Relaxed point defects in AgAl5S8 (Pmma)

Each is one defect in a periodic cell, named by the atoms that it adds and removes. Nearby atoms may have rearranged, and its site needn't be the most stable one. Unless it was free, the lattice is the bulk crystal's, which may come from another functional.

One S vacancy (Ag4Al20S31, charge +2), loosely relaxed in r2SCAN+rVV10:
55
Lattice="7.1058 -7.1112 0 -7.1058 -7.1112 0 0 0 -10.1629" pbc="T T T"
Al 0.015 -10.662 -10.116
Al 3.566 -10.617 -10.145
Al 0.013 -3.562 -10.115
Al 3.564 -3.608 -10.142
S 1.803 -12.215 -9.961
S 1.775 -9.055 -9.951
S 1.773 -5.169 -9.951
S 1.801 -2.009 -9.962
Ag -1.597 -7.113 -9.016
Ag 5.356 -7.111 -8.899
S 0.08 -10.66 -7.618
S 3.456 -10.667 -7.646
Al -5.329 -8.851 -7.636
Al 1.782 -8.823 -7.605
S -3.702 -7.112 -7.634
Al -5.329 -5.374 -7.636
Al 1.782 -5.403 -7.604
S 0.081 -3.565 -7.617
S 3.456 -3.558 -7.644
S -6.908 -7.112 -7.422
S 0.172 -7.113 -7.371
S 3.384 -7.113 -7.397
Al -1.8 -10.677 -6.366
Al -1.8 -3.548 -6.367
Al -3.514 -7.112 -5.431
S 1.754 -8.808 -5.098
S -5.261 -8.746 -5.111
Al -0.011 -7.113 -5.062
Al 3.552 -7.113 -5.076
Al 7.095 -7.113 -5.118
S -5.261 -5.479 -5.11
S 1.754 -5.417 -5.097
S -1.84 -8.781 -4.984
S 5.333 -8.819 -5.03
S -1.84 -5.444 -4.985
S 5.332 -5.406 -5.03
Al 1.851 -10.688 -3.847
Al 1.852 -3.537 -3.847
S 6.924 -7.113 -2.797
S -0.417 -7.112 -2.726
S 3.678 -7.112 -2.737
Al -1.575 -9.119 -2.554
Al -1.578 -5.107 -2.554
S 0.022 -10.757 -2.523
S -3.434 -10.635 -2.513
Al 5.307 -8.802 -2.548
Al 5.307 -5.423 -2.548
S -3.435 -3.589 -2.514
S 0.021 -3.469 -2.522
Ag 1.611 -7.113 -1.309
Ag -5.707 -7.112 -1.026
S -1.787 -9.103 -0.251
S -1.786 -5.124 -0.251
S -1.757 -12.262 -0.215
S -1.756 -1.96 -0.215

One S vacancy (Ag4Al20S31, charge -2), relaxed in r2SCAN+rVV10:
55
Lattice="7.1058 -7.1112 0 -7.1058 -7.1112 0 0 0 -10.1629" pbc="T T T"
Al -3.588 -10.63 -10.15
Al -3.587 -3.594 -10.15
S 1.8 -12.357 -10.021
S 1.8 -1.866 -10.02
S 1.773 -9.105 -9.945
S 1.775 -5.123 -9.944
Ag -1.775 -7.112 -8.935
Ag 5.35 -7.113 -8.906
S 0.092 -10.681 -7.679
Al -5.305 -8.826 -7.654
Al -5.305 -5.4 -7.655
S 0.092 -3.545 -7.677
S 3.496 -10.667 -7.615
Al 1.775 -8.849 -7.589
Al 1.776 -5.377 -7.588
S 3.497 -3.559 -7.615
S -6.927 -7.113 -7.387
S -3.726 -7.113 -7.4
S 0.156 -7.113 -7.391
S 3.355 -7.114 -7.425
Al -1.701 -10.679 -6.295
Al -1.702 -3.548 -6.295
S 1.709 -12.485 -5.122
S 1.735 -8.784 -5.092
Al -0.077 -7.113 -5.061
S 1.735 -5.441 -5.091
S 1.709 -1.741 -5.122
S -1.83 -8.815 -4.998
S 5.301 -8.782 -5.025
Al -3.615 -7.113 -5.02
Al 3.521 -7.113 -5.049
Al 7.092 -7.113 -5.034
S -1.831 -5.411 -4.997
S 5.302 -5.444 -5.025
Al 1.668 -10.658 -3.826
Al 1.667 -3.568 -3.824
S -0.293 -7.114 -2.725
S 3.741 -7.111 -2.683
S 7.041 -7.113 -2.692
S -3.545 -10.664 -2.519
S -0.138 -10.652 -2.49
Al -1.911 -8.818 -2.521
Al 5.372 -8.806 -2.538
Al -1.905 -5.403 -2.522
Al 5.373 -5.418 -2.538
S -3.544 -3.561 -2.518
S -0.139 -3.571 -2.488
Ag -3.98 -7.107 -2.233
Ag 1.688 -7.113 -1.233
S -1.807 -12.249 -0.204
S -1.788 -9.103 -0.184
S -1.785 -5.119 -0.183
S -1.804 -1.977 -0.205
Al 0.021 -10.725 -0.014
Al 0.023 -3.5 -0.011

One S vacancy (Ag4Al20S31, charge +1, atomic moments summing to 0.3 μB), loosely relaxed in r2SCAN+rVV10:
55
Lattice="7.1058 -7.1112 0 -7.1058 -7.1112 0 0 0 -10.1629" pbc="T T T"
Al 0.014 -10.676 -10.13
Al 3.56 -10.65 -10.15
Al 3.561 -3.575 -10.149
Al 0.014 -3.549 -10.13
S 1.819 -12.266 -9.973
S 1.775 -9.072 -9.966
S 1.776 -5.153 -9.966
S 1.819 -1.959 -9.973
Ag -1.746 -7.113 -8.962
Ag 5.336 -7.113 -8.904
S 0.094 -10.667 -7.651
S 3.467 -10.658 -7.653
S 0.094 -3.558 -7.651
S 3.467 -3.566 -7.652
Al -5.29 -8.827 -7.617
Al 1.771 -8.826 -7.617
Al -5.289 -5.398 -7.617
Al 1.771 -5.399 -7.618
S -6.905 -7.112 -7.429
S -3.683 -7.113 -7.375
S 0.153 -7.112 -7.401
S 3.372 -7.112 -7.405
Al -1.775 -10.681 -6.376
Al -1.776 -3.544 -6.377
S -5.339 -8.819 -5.123
S 1.753 -8.795 -5.103
Al -0.046 -7.112 -5.086
Al 3.546 -7.113 -5.083
Al 7.098 -7.113 -5.112
S -5.339 -5.407 -5.123
S 1.753 -5.429 -5.103
S -1.799 -8.841 -5
S 5.326 -8.81 -5.037
Al -3.576 -7.113 -5.04
S -1.799 -5.384 -5
S 5.326 -5.415 -5.037
Al 1.804 -10.67 -3.832
Al 1.804 -3.555 -3.832
S 6.971 -7.112 -2.777
S -0.407 -7.112 -2.745
S 3.705 -7.112 -2.742
Al -1.65 -9.069 -2.596
Al 5.332 -8.806 -2.551
Al 5.332 -5.419 -2.55
Al -1.649 -5.156 -2.597
S -0.018 -10.722 -2.501
S -3.458 -10.645 -2.523
S -3.458 -3.579 -2.523
S -0.018 -3.503 -2.502
Ag -5.274 -7.113 -1.312
Ag 1.628 -7.113 -1.316
S -1.795 -9.085 -0.263
S -1.796 -5.141 -0.263
S -1.766 -12.257 -0.219
S -1.766 -1.967 -0.219

One Al vacancy (Ag4Al19S32, charge -3), loosely relaxed in r2SCAN+rVV10:
55
Lattice="7.1058 -7.1112 0 -7.1058 -7.1112 0 0 0 -10.1629" pbc="T T T"
Al -0.006 -3.556 -10.159
Al 3.552 -3.556 -10.156
S 1.781 -12.255 -9.922
S 1.781 -9.08 -9.923
S 1.778 -5.142 -9.943
S 1.778 -1.97 -9.944
Ag -1.746 -7.113 -8.899
Ag 5.359 -7.111 -8.899
S 0.075 -10.668 -7.651
S 3.473 -10.668 -7.653
Al -5.325 -8.852 -7.597
Al 1.781 -5.372 -7.597
S 0.067 -3.556 -7.64
S 3.476 -3.556 -7.638
Al 1.787 -8.831 -7.502
Al -5.319 -5.393 -7.502
S -6.924 -7.147 -7.422
S -3.72 -7.148 -7.431
S 0.183 -7.077 -7.421
S 3.385 -7.075 -7.431
Al -1.74 -10.667 -6.342
Al -1.82 -3.557 -6.34
S -5.326 -8.849 -5.125
S -1.79 -8.805 -5.055
S 1.786 -8.778 -5.124
S 5.348 -8.803 -5.056
Al 0.084 -7.191 -5.081
Al 3.483 -7.185 -5.083
Al -7.022 -7.033 -5.081
Al -3.623 -7.039 -5.083
S -5.32 -5.445 -5.123
S -1.758 -5.421 -5.056
S 1.78 -5.375 -5.125
S 5.316 -5.419 -5.055
Al 1.777 -3.556 -3.78
S -3.358 -7.153 -2.751
S -0.205 -7.074 -2.76
S 3.749 -7.07 -2.751
S 6.901 -7.15 -2.76
Al 5.246 -8.906 -2.556
Al -1.86 -5.318 -2.555
Al -1.706 -12.428 -2.548
S -3.504 -10.668 -2.488
S -0.133 -10.667 -2.521
Al -1.707 -8.907 -2.549
S -3.428 -3.556 -2.537
S -0.051 -3.556 -2.494
Ag -5.363 -7.089 -1.275
Ag 1.742 -7.134 -1.275
S -1.807 -12.259 -0.183
Al 3.547 -10.667 -0.159
S -1.806 -9.076 -0.183
S -1.759 -5.147 -0.19
S -1.759 -1.965 -0.191
Al 0 -10.668 -0.142

One interstitial S atom (Ag4Al20S33, charge -2), loosely relaxed in r2SCAN+rVV10:
57
Lattice="7.1058 -7.1112 0 -7.1058 -7.1112 0 0 0 -10.1629" pbc="T T T"
S 1.89 -12.212 -9.896
S 1.887 -9.119 -9.896
S 1.668 -5.106 -9.875
S 1.67 -2.002 -9.874
Ag 5.378 -7.198 -8.996
Ag -1.729 -7.026 -8.996
S -1.717 -3.53 -8.554
S 0.018 -10.668 -7.697
S 3.509 -3.557 -7.677
Al 1.783 -8.856 -7.547
Al -5.317 -8.84 -7.508
Al -5.321 -5.37 -7.548
Al 1.788 -5.387 -7.509
S -6.931 -7.109 -7.423
S -3.707 -7.096 -7.435
S 0.173 -7.117 -7.422
S 3.398 -7.13 -7.437
S 3.059 -10.67 -6.862
S 0.534 -3.559 -6.689
Al -1.781 -10.667 -6.394
Al -1.774 -3.561 -6.435
Al -0.008 -14.203 -5.083
S -1.787 -8.836 -5.055
S 5.332 -8.752 -5.127
Al 3.565 -7.15 -5.088
Al -3.54 -7.074 -5.085
Al -0.008 -7.133 -5.081
S -5.433 -5.498 -5.051
S -1.774 -5.474 -5.125
S 5.319 -5.389 -5.058
S 1.671 -8.728 -5.05
S -5.214 -8.644 -5.038
S 1.89 -5.581 -5.04
Al 1.752 -3.557 -4.033
Al 1.745 -10.669 -3.9
Al 5.327 -8.808 -2.787
S -0.179 -7.151 -2.776
S -3.393 -7.128 -2.769
S 3.714 -7.098 -2.773
S 6.926 -7.074 -2.779
Al -1.779 -5.418 -2.78
S -3.49 -3.558 -2.685
S -0.057 -3.558 -2.709
S -3.524 -10.668 -2.557
Al -1.808 -8.851 -2.574
Al 5.297 -5.374 -2.577
S -0.08 -10.668 -2.518
Ag -5.368 -7.115 -1.196
Ag 1.741 -7.104 -1.196
S -1.773 -5.254 -0.582
S -1.773 -1.85 -0.596
S -1.8 -12.249 -0.236
S -1.8 -9.085 -0.234
Al -3.374 -3.55 -0.107
Al -0.143 -3.55 -0.144
Al 0.032 -10.668 -0.008
Al 3.495 -3.556 -0.016

One interstitial S atom (Ag4Al20S33, charge -1, atomic moments summing to 0.6 μB), loosely relaxed in r2SCAN+rVV10:
57
Lattice="7.1058 -7.1112 0 -7.1058 -7.1112 0 0 0 -10.1629" pbc="T T T"
S 1.847 -5.153 -10.013
S 1.854 -1.97 -10.003
S 1.877 -12.223 -9.858
S 1.814 -9.097 -9.897
Ag -1.746 -7.084 -8.962
Ag 5.361 -7.109 -8.97
S -2.674 -2.973 -8.285
S 0.007 -10.69 -7.664
Al -5.266 -8.875 -7.654
Al 1.824 -5.392 -7.657
S 0.268 -3.61 -7.659
S 3.521 -3.564 -7.704
Al 1.73 -8.842 -7.491
Al -5.38 -5.426 -7.497
S -6.926 -7.191 -7.444
S -3.712 -7.113 -7.414
S 0.172 -7.088 -7.426
S 3.373 -7.112 -7.415
S 2.921 -10.719 -6.559
Al -1.795 -10.678 -6.373
Al -1.704 -3.608 -6.448
S -5.306 -8.878 -5.148
S -1.776 -8.821 -5.056
S 5.331 -8.842 -5.094
Al -3.578 -7.182 -5.081
Al 3.517 -7.064 -5.09
Al -0.022 -7.023 -5.078
S -1.772 -5.436 -5.08
S 1.793 -5.372 -5.142
S 5.331 -5.431 -5.071
Al -0.031 -0.127 -5.103
S 1.657 -8.605 -4.986
S -5.451 -5.651 -5.002
Al 1.818 -10.684 -4.027
Al 1.839 -3.574 -3.8
S -3.351 -7.143 -2.762
S 3.766 -7.095 -2.781
S 6.962 -7.14 -2.78
Al 5.365 -8.843 -2.697
S -0.17 -7.086 -2.749
Al -1.705 -12.503 -2.599
S -0.01 -10.676 -2.586
Al -1.715 -8.85 -2.582
Al -1.762 -5.398 -2.603
S -3.472 -3.568 -2.619
S -0.031 -3.581 -2.58
S -3.403 -10.676 -2.537
Ag 1.784 -7.169 -1.268
Ag -5.333 -7.047 -1.238
S -1.66 -1.912 -0.436
S -1.708 -12.252 -0.258
S -1.729 -5.137 -0.311
S -1.721 -9.083 -0.242
Al -3.499 -3.544 -0.173
Al 0.071 -3.553 -0.072
Al -3.487 -10.675 -0.046
Al 0.058 -10.667 -0.012

One interstitial Ag atom (Ag5Al20S32, charge +1), loosely relaxed in r2SCAN+rVV10:
57
Lattice="7.1058 -7.1112 0 -7.1058 -7.1112 0 0 0 -10.1629" pbc="T T T"
Al -0.051 -10.64 -10.107
Al 3.505 -10.633 -10.108
Ag -0.061 -7.113 -10.126
Al -0.05 -3.511 -10.105
Al 3.502 -3.523 -10.104
S 1.726 -12.203 -9.88
S 1.751 -9.024 -9.915
S 1.745 -5.125 -9.904
S 1.725 -1.95 -9.881
Ag 5.305 -7.079 -8.899
Ag -2.08 -7.025 -8.561
S 0.025 -10.604 -7.606
S 3.409 -10.64 -7.601
S 0.022 -3.557 -7.602
S 3.408 -3.521 -7.597
Al 1.646 -12.434 -7.53
Al 1.756 -8.82 -7.538
Al 1.756 -5.341 -7.525
Al 1.645 -1.73 -7.532
S 3.334 -7.081 -7.386
S -7.036 -7.081 -7.339
S -3.944 -7.084 -7.254
S 0.13 -7.08 -7.345
Al -1.834 -10.624 -6.318
Al -1.838 -3.538 -6.316
S 1.741 -8.773 -5.064
Al 3.546 -7.083 -5.086
S 1.738 -5.39 -5.06
S 1.708 -12.468 -5.047
S -5.397 -8.805 -5.048
S -1.836 -8.771 -4.987
S 5.298 -8.806 -5
Al -3.644 -7.083 -4.965
Al -0.047 -7.084 -5.028
Al 7.056 -7.08 -5.024
S -1.834 -5.394 -4.987
S 5.3 -5.356 -5
Al 1.738 -10.624 -3.731
Al 1.739 -3.536 -3.731
S 3.845 -7.084 -2.796
S -3.43 -7.082 -2.664
S -0.223 -7.081 -2.709
S 6.938 -7.083 -2.709
Al -1.744 -12.436 -2.517
Al -1.853 -8.823 -2.516
Al 5.36 -8.842 -2.518
Al -1.853 -5.342 -2.522
S -3.507 -3.522 -2.451
S -3.507 -10.642 -2.447
S -0.122 -10.604 -2.443
S -0.12 -3.557 -2.443
Ag 1.998 -7.011 -1.473
Ag -5.401 -7.076 -1.148
S -1.825 -12.208 -0.169
S -1.823 -1.95 -0.169
S -1.851 -9.025 -0.136
S -1.843 -5.127 -0.143

One interstitial Al atom (Ag4Al21S32, charge +3), relaxed in r2SCAN+rVV10:
57
Lattice="7.1058 -7.1112 0 -7.1058 -7.1112 0 0 0 -10.1629" pbc="T T T"
Al -3.475 -10.727 -10.141
Al -3.473 -3.489 -10.147
S 1.816 -9.129 -9.954
S 1.817 -5.081 -9.954
S 1.694 -12.374 -9.934
Al -6.91 -7.076 -9.875
S 1.672 -1.828 -9.931
Ag -1.775 -7.112 -8.926
Ag 5.103 -7.152 -8.724
S 0.095 -10.695 -7.665
S 3.479 -10.661 -7.68
S 0.091 -3.518 -7.665
S 3.477 -3.548 -7.681
Al 1.705 -8.854 -7.587
Al 1.704 -5.354 -7.587
Al -5.272 -8.885 -7.508
S -6.929 -7.102 -7.458
Al -5.264 -5.321 -7.506
S -3.744 -7.106 -7.414
S 0.133 -7.105 -7.404
S 3.248 -7.104 -7.35
Al -1.765 -10.652 -6.371
Al -1.766 -3.564 -6.368
Al -0.007 -14.214 -5.054
S -5.331 -8.79 -5.095
S 1.765 -8.827 -5.115
S 5.329 -8.789 -5.068
Al -3.5 -7.109 -5.104
Al 0.003 -7.107 -5.072
S -5.33 -5.425 -5.094
S 1.766 -5.387 -5.115
S 5.328 -5.423 -5.065
S -1.762 -8.828 -5.036
Al 3.508 -7.106 -5.038
S -1.763 -5.389 -5.034
Al 1.781 -10.649 -3.773
Al 1.782 -3.566 -3.771
S -3.259 -7.111 -2.792
S 6.889 -7.108 -2.75
S -0.138 -7.109 -2.742
S 3.725 -7.107 -2.733
Al -1.708 -8.862 -2.56
Al 5.287 -8.859 -2.629
Al -1.709 -5.357 -2.558
Al 5.292 -5.359 -2.622
S -3.452 -10.676 -2.466
S -0.079 -10.694 -2.486
S -3.453 -3.545 -2.474
S -0.081 -3.522 -2.488
Ag -5.243 -7.119 -1.588
Ag 1.761 -7.105 -1.207
S -1.655 -12.369 -0.206
S -1.792 -9.121 -0.192
S -1.789 -5.104 -0.194
S -1.683 -1.871 -0.219
Al 0.014 -10.635 -0.001
Al 0.006 -3.576 -0.004

One interstitial Al atom (Ag4Al21S32, charge +2, atomic moments summing to 0.5 μB), loosely relaxed in r2SCAN+rVV10:
57
Lattice="7.1058 -7.1112 0 -7.1058 -7.1112 0 0 0 -10.1629" pbc="T T T"
Al -0.001 -10.626 -10.159
Al -0.001 -3.588 -10.161
Al -3.512 -3.538 -10.151
Al -3.516 -10.675 -10.147
S 1.739 -12.328 -9.951
S 1.739 -1.888 -9.95
S 1.801 -9.114 -9.941
Al -6.926 -7.09 -9.936
S 1.801 -5.102 -9.941
Ag -1.756 -7.108 -8.917
Ag 5.054 -7.124 -8.781
S 0.088 -10.692 -7.661
S 3.47 -10.667 -7.66
S 0.086 -3.523 -7.66
S 3.469 -3.547 -7.659
Al 1.716 -8.855 -7.583
Al 1.715 -5.358 -7.584
Al -5.289 -8.877 -7.528
Al -5.287 -5.335 -7.525
S -6.948 -7.106 -7.443
S -3.747 -7.107 -7.425
S 0.14 -7.107 -7.397
S 3.257 -7.106 -7.325
Al -1.774 -10.663 -6.364
Al -1.774 -3.552 -6.363
Al -0.003 -14.217 -5.051
S -5.324 -8.794 -5.104
S 1.769 -8.83 -5.107
Al -3.5 -7.109 -5.122
Al 0.011 -7.107 -5.074
S -5.324 -5.421 -5.102
S 1.769 -5.384 -5.107
S -1.753 -8.828 -5.046
S 5.327 -8.798 -5.043
Al 3.518 -7.107 -5.022
S -1.754 -5.388 -5.045
S 5.327 -5.416 -5.043
Al 1.788 -10.659 -3.779
Al 1.789 -3.556 -3.778
S -3.234 -7.108 -2.824
S -0.124 -7.107 -2.754
S 3.732 -7.107 -2.718
S 6.911 -7.108 -2.735
Al -1.697 -8.86 -2.566
Al 5.297 -8.858 -2.591
Al -1.697 -5.356 -2.566
Al 5.298 -5.357 -2.589
S -3.452 -10.661 -2.486
S -0.072 -10.692 -2.487
S -3.453 -3.555 -2.489
S -0.072 -3.524 -2.488
Ag -5.169 -7.123 -1.569
Ag 1.752 -7.108 -1.199
S -1.738 -12.294 -0.191
S -1.782 -9.084 -0.208
S -1.781 -5.133 -0.209
S -1.742 -1.929 -0.196

S in place of one Ag atom (Ag3Al20S33, charge +3), loosely relaxed in r2SCAN+rVV10:
56
Lattice="7.1058 -7.1112 0 -7.1058 -7.1112 0 0 0 -10.1629" pbc="T T T"
Al -0.029 -10.609 -10.115
Al 3.555 -10.64 -10.12
Al -0.028 -3.618 -10.116
Al 3.556 -3.588 -10.121
S 1.745 -12.163 -9.946
S 1.779 -9.047 -9.935
S 1.779 -5.18 -9.936
S 1.746 -2.064 -9.947
Ag 5.315 -7.114 -8.978
Ag -1.699 -7.112 -8.933
S 3.467 -10.656 -7.638
S 0.084 -10.642 -7.637
Al -5.348 -8.85 -7.609
Al 1.793 -8.82 -7.557
Al -5.348 -5.376 -7.607
Al 1.793 -5.406 -7.557
S 0.085 -3.585 -7.638
S 3.468 -3.571 -7.639
S -6.943 -7.114 -7.467
S -3.742 -7.113 -7.502
S 0.183 -7.113 -7.378
S 3.407 -7.113 -7.382
Al -1.774 -10.669 -6.359
Al -1.773 -3.557 -6.359
Al -7.087 -7.115 -5.184
Al -3.56 -7.114 -5.228
S -5.331 -8.806 -5.144
S 1.785 -8.786 -5.074
Al -0.019 -7.114 -5.065
Al 3.591 -7.113 -5.057
S -5.331 -5.422 -5.144
S 1.785 -5.441 -5.075
S -1.812 -8.806 -5.016
S 5.374 -8.809 -4.99
S -1.812 -5.421 -5.017
S 5.374 -5.418 -4.99
Al 1.778 -10.666 -3.828
Al 1.779 -3.561 -3.828
S -3.467 -7.114 -2.806
S -0.303 -7.114 -2.72
S 3.888 -7.114 -2.7
S 7.065 -7.114 -2.706
Al -1.758 -8.961 -2.564
Al -1.758 -5.266 -2.565
Al -1.797 -12.357 -2.544
S -3.493 -10.658 -2.495
S -0.059 -10.667 -2.495
S -3.493 -3.57 -2.495
S -0.059 -3.559 -2.495
Al -1.799 -1.871 -2.543
S -5.288 -7.112 -1.735
Ag 1.756 -7.114 -1.298
S -1.757 -12.23 -0.204
S -1.821 -9.075 -0.215
S -1.821 -5.151 -0.216
S -1.758 -1.998 -0.203

S in place of one Ag atom (Ag3Al20S33, charge +1), relaxed in r2SCAN+rVV10:
56
Lattice="7.1058 -7.1112 0 -7.1058 -7.1112 0 0 0 -10.1629" pbc="T T T"
S 1.75 -9.215 -10.002
S 1.749 -5.013 -10.002
S 1.716 -12.376 -9.892
S 1.713 -1.851 -9.89
Ag -1.736 -7.114 -8.89
Ag 5.399 -7.113 -8.863
S 0.082 -10.695 -7.701
S 3.464 -10.686 -7.695
S 0.082 -3.533 -7.702
S 3.463 -3.541 -7.694
Al 1.778 -8.86 -7.637
Al 1.778 -5.367 -7.637
Al -5.322 -8.843 -7.482
S 3.361 -7.114 -7.462
Al -5.322 -5.384 -7.485
S -6.918 -7.113 -7.352
S -3.726 -7.113 -7.408
S 0.2 -7.114 -7.444
Al -1.777 -10.679 -6.402
Al -1.777 -3.546 -6.402
S 1.77 -8.827 -5.155
S 1.77 -5.4 -5.155
S -5.329 -8.824 -5.1
S -1.758 -8.823 -5.087
S 5.301 -8.819 -5.069
Al -3.53 -7.113 -5.119
Al 0.015 -7.114 -5.109
Al 3.534 -7.114 -5.116
S -5.329 -5.403 -5.102
S -1.759 -5.404 -5.087
S 5.301 -5.407 -5.07
Al 7.072 -7.112 -5.036
Al 1.776 -10.652 -3.79
Al 1.775 -3.575 -3.791
S -3.36 -7.113 -2.841
S -0.158 -7.114 -2.778
S 3.693 -7.113 -2.779
S 6.954 -7.113 -2.754
Al -1.773 -8.834 -2.617
Al 5.333 -8.791 -2.599
Al -1.772 -5.393 -2.617
Al 5.333 -5.435 -2.599
S -3.468 -10.663 -2.523
S -0.107 -10.677 -2.53
S -3.467 -3.562 -2.523
S -0.107 -3.549 -2.529
Ag 1.748 -7.114 -1.196
S -4.827 -7.115 -0.587
S -1.808 -12.295 -0.235
S -1.819 -9.053 -0.246
S -1.819 -5.175 -0.246
S -1.807 -1.932 -0.235
Al -0.133 -10.667 -0.058
Al -0.133 -3.561 -0.057
Al -3.497 -10.682 -0.043
Al -3.496 -3.545 -0.043

S in place of one Ag atom (Ag3Al20S33, charge +2, atomic moments summing to 0.7 μB), loosely relaxed in r2SCAN+rVV10:
56
Lattice="7.1058 -7.1112 0 -7.1058 -7.1112 0 0 0 -10.1629" pbc="T T T"
Al 3.539 -10.664 -10.115
Al -0.019 -10.634 -10.105
Al -0.019 -3.593 -10.106
Al 3.54 -3.562 -10.116
S 1.739 -12.208 -9.915
S 1.779 -9.056 -9.942
S 1.779 -5.17 -9.941
S 1.74 -2.018 -9.919
Ag 5.327 -7.114 -8.956
Ag -1.694 -7.113 -8.919
S 3.464 -10.656 -7.63
S 0.086 -10.644 -7.625
Al -5.347 -8.85 -7.611
Al 1.796 -8.823 -7.577
Al -5.347 -5.377 -7.607
Al 1.796 -5.405 -7.576
S 0.086 -3.583 -7.626
S 3.464 -3.571 -7.63
S -3.738 -7.114 -7.488
S -6.945 -7.114 -7.445
S 0.187 -7.114 -7.378
S 3.404 -7.114 -7.382
Al -1.776 -10.672 -6.365
Al -1.776 -3.556 -6.365
Al -3.545 -7.114 -5.224
Al 0.003 -0.003 -5.172
S -5.331 -8.805 -5.141
S 1.786 -8.79 -5.075
Al -0.014 -7.114 -5.067
Al 3.586 -7.114 -5.06
S -5.331 -5.424 -5.14
S 1.785 -5.438 -5.075
S -1.799 -8.815 -5.023
S 5.36 -8.818 -4.997
S -1.798 -5.413 -5.023
S 5.36 -5.409 -4.997
Al 1.78 -10.671 -3.824
Al 1.78 -3.556 -3.824
S -3.428 -7.116 -2.837
S -0.293 -7.114 -2.725
S 3.88 -7.114 -2.705
S 7.019 -7.115 -2.741
Al -1.763 -8.956 -2.553
Al -1.763 -5.272 -2.554
Al -1.786 -12.368 -2.528
S -3.491 -10.659 -2.499
S -0.059 -10.668 -2.499
S -3.492 -3.57 -2.499
S -0.059 -3.56 -2.499
Al -1.786 -1.861 -2.528
S -5.282 -7.096 -1.829
Ag 1.756 -7.112 -1.316
S -1.775 -12.23 -0.196
S -1.811 -9.075 -0.214
S -1.812 -5.152 -0.214
S -1.775 -1.997 -0.196

S in place of one Al atom (Ag4Al19S33, charge +1), loosely relaxed in r2SCAN+rVV10:
56
Lattice="7.1058 -7.1112 0 -7.1058 -7.1112 0 0 0 -10.1629" pbc="T T T"
Al -0.099 -10.606 -10.098
Al -3.457 -3.491 -10.101
S 1.778 -9.159 -9.967
S 1.778 -5.163 -9.971
S 1.785 -12.388 -9.9
S 1.779 -1.999 -9.95
Ag -1.72 -7.074 -8.904
Ag 5.35 -7.067 -8.891
S -5.308 -5.615 -7.788
S 0.009 -10.598 -7.686
S 3.541 -10.602 -7.689
S 0.084 -3.572 -7.658
S 3.462 -3.57 -7.659
Al 1.777 -8.892 -7.593
Al 1.782 -5.405 -7.627
Al 1.775 -1.861 -7.602
S -6.899 -7.138 -7.467
S -3.753 -7.129 -7.483
S 0.19 -7.12 -7.406
S 3.372 -7.123 -7.417
Al -1.79 -10.637 -6.372
Al -1.768 -3.527 -6.37
S -5.325 -8.786 -5.143
S -1.815 -8.768 -5.07
S 1.774 -8.826 -5.117
S 5.363 -8.77 -5.07
Al 0.005 -7.105 -5.082
Al 3.547 -7.107 -5.085
S -1.786 -5.397 -5.053
S 1.776 -5.399 -5.133
S 5.336 -5.396 -5.054
Al 0.032 -14.155 -5.024
Al -3.585 -7.046 -5.011
S -5.329 -5.441 -5.012
Al 1.777 -10.666 -3.758
Al 1.778 -3.55 -3.807
S -0.181 -7.106 -2.764
S 3.715 -7.104 -2.76
S -3.37 -7.101 -2.711
S 6.907 -7.103 -2.727
Al -1.782 -8.823 -2.553
Al 5.315 -8.823 -2.556
Al -1.772 -5.368 -2.569
Al 5.31 -5.372 -2.57
S -3.466 -10.652 -2.528
S -0.089 -10.667 -2.479
S -3.46 -3.552 -2.482
S -0.084 -3.543 -2.529
Ag -5.365 -7.181 -1.271
Ag 1.74 -7.167 -1.242
S -1.793 -12.241 -0.218
S -1.829 -9.043 -0.212
S -1.774 -5.126 -0.217
S -1.734 -1.928 -0.211
Al 0.011 -3.566 -0.027
Al 3.538 -3.568 -0.026

Ag in place of one S atom (Ag5Al20S31, charge +3), relaxed in r2SCAN+rVV10:
56
Lattice="7.1058 -7.1112 0 -7.1058 -7.1112 0 0 0 -10.1629" pbc="T T T"
S 1.821 -12.214 -9.995
S 1.776 -9.045 -10.002
S 1.776 -5.175 -10.001
S 1.821 -2.007 -9.994
Ag -1.505 -7.112 -8.97
Ag 5.4 -7.109 -8.949
S 0.096 -10.653 -7.68
S 3.477 -10.666 -7.702
S -3.683 -7.11 -7.662
S 0.096 -3.567 -7.68
S 3.474 -3.555 -7.701
Al -5.312 -8.87 -7.643
Al 1.824 -8.829 -7.644
Al 1.823 -5.393 -7.643
Al -5.312 -5.35 -7.644
S -6.88 -7.109 -7.462
S 3.421 -7.111 -7.456
S 0.238 -7.111 -7.392
Al -1.781 -10.676 -6.418
Al -1.779 -3.545 -6.417
Al -3.496 -7.11 -5.455
Al -7.101 -7.111 -5.164
S -5.243 -5.474 -5.15
S 1.78 -8.807 -5.147
S 5.353 -8.819 -5.083
S -5.244 -8.747 -5.15
Al 0.021 -7.11 -5.09
Al 3.576 -7.111 -5.129
S 1.78 -5.414 -5.147
S 5.353 -5.402 -5.084
S -1.818 -8.78 -5.037
S -1.818 -5.442 -5.036
Al 1.862 -10.678 -3.888
Al 1.864 -3.543 -3.887
S 6.921 -7.111 -2.856
S -0.415 -7.108 -2.766
S 3.678 -7.111 -2.784
S 0.037 -10.755 -2.554
S -3.421 -10.639 -2.556
Al -1.562 -9.127 -2.639
Al 5.306 -8.797 -2.623
Al 5.306 -5.426 -2.624
Al -1.563 -5.092 -2.637
S -3.424 -3.582 -2.555
S 0.037 -3.466 -2.555
Ag 1.615 -7.109 -1.373
Ag -6.48 -7.111 -0.603
Ag -3.684 -7.11 -0.553
S -1.737 -12.245 -0.268
S -1.811 -9.084 -0.318
S -1.81 -5.137 -0.316
S -1.738 -1.974 -0.266
Al 0.035 -10.645 -0.01
Al 3.565 -10.582 -0.035
Al 0.035 -3.575 -0.009
Al 3.565 -3.639 -0.035
